Relaxed structures from a DFT study of these cases:
- C in place of one N atom in the top plane of the N-terminated ε-TaN(10-11) surface
- C in place of one N atom 0.8 Å below the N-terminated ε-TaN(10-11) surface
- C in place of one N atom 2.4 Å below the N-terminated ε-TaN(10-11) surface
- C in place of one N atom 4.8 Å below the N-terminated ε-TaN(10-11) surface

They can include metastable forms, forms that only their symmetry keeps from distorting, and reference structures, such as a clean host or a free molecule. Many lattices were held, and may come from another functional. Learned potentials proposed many of the starting structures, and made any amorphous part.

A slab (1 C, 44 N and 45 Ta atoms), relaxed in rev-vdW-DF2 with the first 33 atoms held:
90
Lattice="9.488 0 0 -3.4012 8.8574 0 0 0 25.2" pbc="T T F"
N 0.359 2.33 5.5
N 5.551 5.282 5.5
N 1.255 8.235 5.5
Ta 6.535 0.306 6.053
Ta 2.239 3.258 6.053
Ta -2.057 6.211 6.053
Ta 0.359 0.523 6.462
N 7.238 2.316 6.462
Ta 5.551 3.475 6.462
N 2.942 5.268 6.462
Ta 1.254 6.428 6.462
N -1.355 8.221 6.462
Ta 3.671 0.74 6.87
Ta -0.625 3.692 6.87
Ta 4.566 6.645 6.87
N 3.864 2.828 7.423
N -0.433 5.78 7.423
N 4.759 8.732 7.423
N 5.551 0.68 7.949
N 1.254 3.633 7.949
N 6.446 6.585 7.949
Ta 7.431 1.608 8.502
Ta 3.134 4.561 8.502
Ta -1.162 7.513 8.502
N 2.942 0.666 8.91
Ta 1.254 1.825 8.91
N -1.355 3.619 8.91
Ta 6.446 4.778 8.91
N 3.837 6.571 8.91
Ta 2.15 7.73 8.91
Ta 4.566 2.043 9.318
Ta 0.27 4.995 9.318
Ta 5.462 7.948 9.318
N -0.429 1.179 9.876
N 4.763 4.131 9.878
N 0.467 7.084 9.877
N 6.445 1.979 10.405
N 2.15 4.933 10.404
N -2.147 7.884 10.405
Ta 8.327 2.915 10.949
Ta 4.033 5.868 10.953
Ta -0.265 8.82 10.952
Ta 6.449 0.174 11.36
N 3.837 1.971 11.368
Ta 2.154 3.128 11.357
N -0.46 4.926 11.364
Ta -2.145 6.08 11.362
N 4.733 7.877 11.369
Ta 0.273 0.397 11.774
Ta 5.463 3.349 11.778
Ta 1.17 6.302 11.776
N 0.468 2.487 12.317
N 5.658 5.44 12.326
N 1.363 8.392 12.324
N 2.155 0.331 12.85
N 7.346 3.285 12.847
N 3.052 6.24 12.85
Ta 4.031 1.265 13.421
Ta -0.264 4.219 13.412
Ta 4.932 7.175 13.428
N 9.036 0.32 13.807
Ta 7.351 1.474 13.805
N 4.737 3.267 13.817
Ta 3.056 4.43 13.806
N 0.441 6.221 13.811
Ta -1.241 7.381 13.817
Ta 1.162 1.698 14.222
Ta 6.355 4.648 14.23
Ta 2.063 7.597 14.231
N 5.655 0.832 14.76
N 1.36 3.792 14.755
N 6.548 6.74 14.77
N 3.035 1.608 15.299
N -1.251 4.544 15.279
N 3.946 7.505 15.316
Ta 4.943 2.638 15.9
Ta 0.644 5.587 15.886
Ta 5.88 8.562 15.919
Ta 8.159 2.71 16.219
Ta 3.862 5.644 16.225
Ta -0.394 8.607 16.232
N 0.412 1.706 16.258
N 5.604 4.631 16.274
N 1.348 7.562 16.291
Ta 6.366 0.133 16.56
Ta 2.069 3.076 16.556
Ta -2.217 6.037 16.578
N 6.511 2.032 17.125
N 2.212 4.973 17.118
C -2.056 7.929 17.214

A slab (1 C, 44 N and 45 Ta atoms), relaxed in rev-vdW-DF2 with the first 33 atoms held:
90
Lattice="9.488 0 0 -3.4012 8.8574 0 0 0 25.2" pbc="T T F"
N 0.359 2.33 5.5
N 5.551 5.282 5.5
N 1.255 8.235 5.5
Ta 6.535 0.306 6.053
Ta 2.239 3.258 6.053
Ta -2.057 6.211 6.053
Ta 0.359 0.523 6.462
N 7.238 2.316 6.462
Ta 5.551 3.475 6.462
N 2.942 5.268 6.462
Ta 1.254 6.428 6.462
N -1.355 8.221 6.462
Ta 3.671 0.74 6.87
Ta -0.625 3.692 6.87
Ta 4.566 6.645 6.87
N 3.864 2.828 7.423
N -0.433 5.78 7.423
N 4.759 8.732 7.423
N 5.551 0.68 7.949
N 1.254 3.633 7.949
N 6.446 6.585 7.949
Ta 7.431 1.608 8.502
Ta 3.134 4.561 8.502
Ta -1.162 7.513 8.502
N 2.942 0.666 8.91
Ta 1.254 1.825 8.91
N -1.355 3.619 8.91
Ta 6.446 4.778 8.91
N 3.837 6.571 8.91
Ta 2.15 7.73 8.91
Ta 4.566 2.043 9.318
Ta 0.27 4.995 9.318
Ta 5.462 7.948 9.318
N -0.429 1.179 9.876
N 4.763 4.131 9.878
N 0.467 7.084 9.877
N 6.445 1.98 10.405
N 2.15 4.931 10.404
N -2.148 7.885 10.405
Ta 8.327 2.915 10.95
Ta 4.033 5.867 10.952
Ta -0.265 8.821 10.952
Ta 6.448 0.176 11.36
N 3.839 1.971 11.369
Ta 2.155 3.127 11.36
N -0.459 4.925 11.363
Ta -2.146 6.079 11.359
N 4.731 7.878 11.369
Ta 0.27 0.398 11.776
Ta 5.465 3.349 11.78
Ta 1.172 6.301 11.773
N 0.467 2.489 12.319
N 5.658 5.439 12.323
N 1.362 8.391 12.322
N 2.151 0.34 12.849
N 7.346 3.288 12.848
N 3.055 6.233 12.849
Ta 4.029 1.262 13.426
Ta -0.26 4.222 13.41
Ta 4.932 7.17 13.42
N 9.024 0.324 13.814
Ta 7.342 1.482 13.812
N 4.743 3.256 13.823
Ta 3.064 4.424 13.814
N 0.447 6.22 13.804
Ta -1.233 7.386 13.798
Ta 1.152 1.701 14.229
Ta 6.353 4.652 14.247
Ta 2.065 7.593 14.224
N 6.562 6.755 14.744
N 5.651 0.821 14.763
N 1.361 3.787 14.754
N 3.025 1.592 15.303
N -1.237 4.574 15.273
N 3.95 7.492 15.302
Ta 4.937 2.639 15.923
Ta 0.661 5.593 15.887
Ta 5.839 8.563 15.893
Ta 8.111 2.732 16.242
Ta 3.858 5.639 16.247
Ta -0.425 8.598 16.225
N 0.388 1.717 16.279
N 1.33 7.574 16.282
C 5.672 4.628 16.37
Ta -2.205 6.033 16.542
Ta 6.373 0.105 16.557
Ta 2.061 3.081 16.559
N 6.488 1.978 17.141
N 2.197 4.968 17.14
N -2.088 7.962 17.113

A slab (1 C, 44 N and 45 Ta atoms), relaxed in rev-vdW-DF2 with the first 33 atoms held:
90
Lattice="9.488 0 0 -3.4012 8.8574 0 0 0 25.2" pbc="T T F"
N 0.359 2.33 5.5
N 5.551 5.282 5.5
N 1.255 8.235 5.5
Ta 6.535 0.306 6.053
Ta 2.239 3.258 6.053
Ta -2.057 6.211 6.053
Ta 0.359 0.523 6.462
N 7.238 2.316 6.462
Ta 5.551 3.475 6.462
N 2.942 5.268 6.462
Ta 1.254 6.428 6.462
N -1.355 8.221 6.462
Ta 3.671 0.74 6.87
Ta -0.625 3.692 6.87
Ta 4.566 6.645 6.87
N 3.864 2.828 7.423
N -0.433 5.78 7.423
N 4.759 8.732 7.423
N 5.551 0.68 7.949
N 1.254 3.633 7.949
N 6.446 6.585 7.949
Ta 7.431 1.608 8.502
Ta 3.134 4.561 8.502
Ta -1.162 7.513 8.502
N 2.942 0.666 8.91
Ta 1.254 1.825 8.91
N -1.355 3.619 8.91
Ta 6.446 4.778 8.91
N 3.837 6.571 8.91
Ta 2.15 7.73 8.91
Ta 4.566 2.043 9.318
Ta 0.27 4.995 9.318
Ta 5.462 7.948 9.318
N -0.428 1.18 9.876
N 4.763 4.131 9.877
N 0.466 7.083 9.877
N 6.446 1.979 10.404
N 2.149 4.931 10.403
N -2.148 7.883 10.406
Ta 8.329 2.916 10.951
Ta 4.032 5.868 10.952
Ta -0.267 8.82 10.951
Ta 6.449 0.174 11.357
N 3.838 1.97 11.366
Ta 2.154 3.127 11.359
N -0.459 4.924 11.369
Ta -2.147 6.079 11.366
N 4.734 7.879 11.36
Ta 0.271 0.399 11.776
Ta 5.465 3.346 11.778
Ta 1.168 6.299 11.775
N 0.469 2.49 12.323
N 5.652 5.431 12.321
N 1.362 8.391 12.318
N 2.149 0.34 12.846
N 7.352 3.284 12.845
N 3.049 6.238 12.847
Ta 4.03 1.261 13.419
Ta -0.26 4.217 13.424
Ta 4.936 7.177 13.424
N 9.028 0.328 13.811
Ta 7.352 1.479 13.808
N 4.74 3.256 13.815
Ta 3.067 4.427 13.804
N 0.448 6.211 13.814
Ta -1.224 7.386 13.807
Ta 1.165 1.695 14.23
Ta 6.362 4.645 14.237
Ta 2.055 7.6 14.223
N 5.656 0.831 14.758
N 1.373 3.79 14.755
C 6.532 6.734 14.79
N 3.041 1.591 15.305
N -1.24 4.532 15.323
N 3.92 7.514 15.294
Ta 4.949 2.631 15.901
Ta 0.678 5.593 15.889
Ta 5.857 8.536 15.899
Ta 8.182 2.687 16.234
Ta 3.915 5.66 16.214
Ta -0.421 8.595 16.236
N 0.45 1.688 16.287
N 5.632 4.593 16.304
N 1.332 7.579 16.288
Ta 6.366 0.123 16.558
Ta 2.093 3.092 16.554
Ta -2.22 6.025 16.559
N 6.525 2.017 17.126
N 2.259 4.995 17.108
N -2.063 7.938 17.143

A slab (1 C, 44 N and 45 Ta atoms), relaxed in rev-vdW-DF2 with the first 33 atoms held:
90
Lattice="9.488 0 0 -3.4012 8.8574 0 0 0 25.2" pbc="T T F"
N 0.359 2.33 5.5
N 5.551 5.282 5.5
N 1.255 8.235 5.5
Ta 6.535 0.306 6.053
Ta 2.239 3.258 6.053
Ta -2.057 6.211 6.053
Ta 0.359 0.523 6.462
N 7.238 2.316 6.462
Ta 5.551 3.475 6.462
N 2.942 5.268 6.462
Ta 1.254 6.428 6.462
N -1.355 8.221 6.462
Ta 3.671 0.74 6.87
Ta -0.625 3.692 6.87
Ta 4.566 6.645 6.87
N 3.864 2.828 7.423
N -0.433 5.78 7.423
N 4.759 8.732 7.423
N 5.551 0.68 7.949
N 1.254 3.633 7.949
N 6.446 6.585 7.949
Ta 7.431 1.608 8.502
Ta 3.134 4.561 8.502
Ta -1.162 7.513 8.502
N 2.942 0.666 8.91
Ta 1.254 1.825 8.91
N -1.355 3.619 8.91
Ta 6.446 4.778 8.91
N 3.837 6.571 8.91
Ta 2.15 7.73 8.91
Ta 4.566 2.043 9.318
Ta 0.27 4.995 9.318
Ta 5.462 7.948 9.318
N -0.432 1.174 9.872
N 4.763 4.131 9.877
N 0.468 7.085 9.877
N 6.444 1.978 10.404
N 2.145 4.942 10.4
N -2.143 7.883 10.398
Ta 8.335 2.918 10.96
Ta 4.03 5.867 10.951
Ta -0.261 8.818 10.953
Ta 6.453 0.175 11.358
N 3.847 1.96 11.371
Ta 2.165 3.131 11.354
N -0.467 4.938 11.363
Ta -2.149 6.084 11.359
N 4.733 7.872 11.368
Ta 0.281 0.398 11.785
Ta 5.461 3.347 11.778
Ta 1.169 6.3 11.776
C 0.46 2.48 12.333
N 5.657 5.438 12.324
N 1.37 8.39 12.323
N 7.333 3.298 12.85
N 2.17 0.316 12.858
N 3.052 6.235 12.851
Ta 4.042 1.26 13.421
Ta -0.262 4.212 13.412
Ta 4.931 7.164 13.422
N 9.045 0.292 13.828
Ta 7.38 1.481 13.798
N 4.738 3.264 13.818
Ta 3.057 4.424 13.811
N 0.454 6.22 13.82
Ta -1.23 7.372 13.815
Ta 1.171 1.687 14.221
Ta 6.353 4.646 14.231
Ta 2.067 7.599 14.227
N 5.678 0.839 14.752
N 1.365 3.787 14.77
N 6.557 6.736 14.766
N 3.056 1.593 15.312
N -1.256 4.547 15.309
N 3.941 7.496 15.306
Ta 4.957 2.64 15.896
Ta 0.658 5.592 15.898
Ta 5.847 8.541 15.904
Ta 8.189 2.697 16.23
Ta 3.881 5.649 16.235
Ta -0.409 8.6 16.235
N 0.443 1.671 16.296
N 5.626 4.63 16.29
N 1.34 7.583 16.286
Ta 6.384 0.133 16.554
Ta 2.082 3.08 16.561
Ta -2.214 6.032 16.562
N 6.532 2.031 17.119
N 2.228 4.98 17.127
N -2.064 7.931 17.125
